Relaxed structures from a DFT study of these cases:
- bulk tetragonal (P4mm) PbTiO3; stress-free
- bulk fcc Rh; stress-free
- a shorted capacitor of tetragonal (P4mm) PbTiO3 (001) between Rh(001) electrodes; 17 cation planes thick, ending in PbO, fcc Rh strained to fit the film, abrupt single-domain model

They can include metastable forms, forms that only their symmetry keeps from distorting, and reference structures, such as a clean host or a free molecule. Many lattices were held, and may come from another functional. Learned potentials proposed many of the starting structures, and made any amorphous part.

A periodic stack of film and electrode (25 O, 9 Pb, 10 Rh and 8 Ti atoms), relaxed in r2SCAN+rVV10 with its third lattice vector free:
52
Lattice="3.8785 0 0 0 3.8785 0 0 0 45.9166" pbc="T T T"
Pb 0 0 0.039
O 1.939 0 1.609
O 0 1.939 1.609
Ti 1.939 1.939 1.925
O 1.939 1.939 3.696
Pb 0 0 4.164
O 1.939 0 5.765
O 0 1.939 5.765
Ti 1.939 1.939 6.102
O 1.939 1.939 7.872
Pb 0 0 8.34
O 1.939 0 9.943
O 0 1.939 9.943
Ti 1.939 1.939 10.281
O 1.939 1.939 12.052
Pb 0 0 12.522
O 1.939 0 14.128
O 0 1.939 14.128
Ti 1.939 1.939 14.467
O 1.939 1.939 16.238
Pb 0 0 16.708
O 1.939 0 18.313
O 0 1.939 18.313
Ti 1.939 1.939 18.652
O 1.939 1.939 20.422
Pb 0 0 20.889
O 1.939 0 22.492
O 0 1.939 22.492
Ti 1.939 1.939 22.83
O 1.939 1.939 24.6
Pb 0 0 25.065
O 1.939 0 26.666
O 0 1.939 26.666
Ti 1.939 1.939 27.003
O 1.939 1.939 28.772
Pb 0 0 29.238
O 1.939 0 30.837
O 0 1.939 30.837
Ti 1.939 1.939 31.178
O 1.939 1.939 32.961
Pb 0 0 33.428
Rh 1.939 1.939 35.995
Rh 0 0 36.079
Rh 1.939 0 37.806
Rh 0 1.939 37.806
Rh 0 0 39.689
Rh 1.939 1.939 39.698
Rh 1.939 0 41.555
Rh 0 1.939 41.555
Rh 0 0 43.268
Rh 1.939 1.939 43.502
O 1.939 1.939 45.447
